Relaxed crystal structures

PbMg2O4 (Pbam), relaxed in r2SCAN:
{"group": "Pbam", "cell": {"a": 5.361, "b": 9.463, "c": 3.156}, "sites": [["Mg", "4g", 0.0577, 0.3226, 0], ["Pb", "2b", 0, 0, 0.5], ["O", "4g", 0.2676, 0.0375, 0], ["O", "4h", 0.1576, 0.7903, 0.5]]}
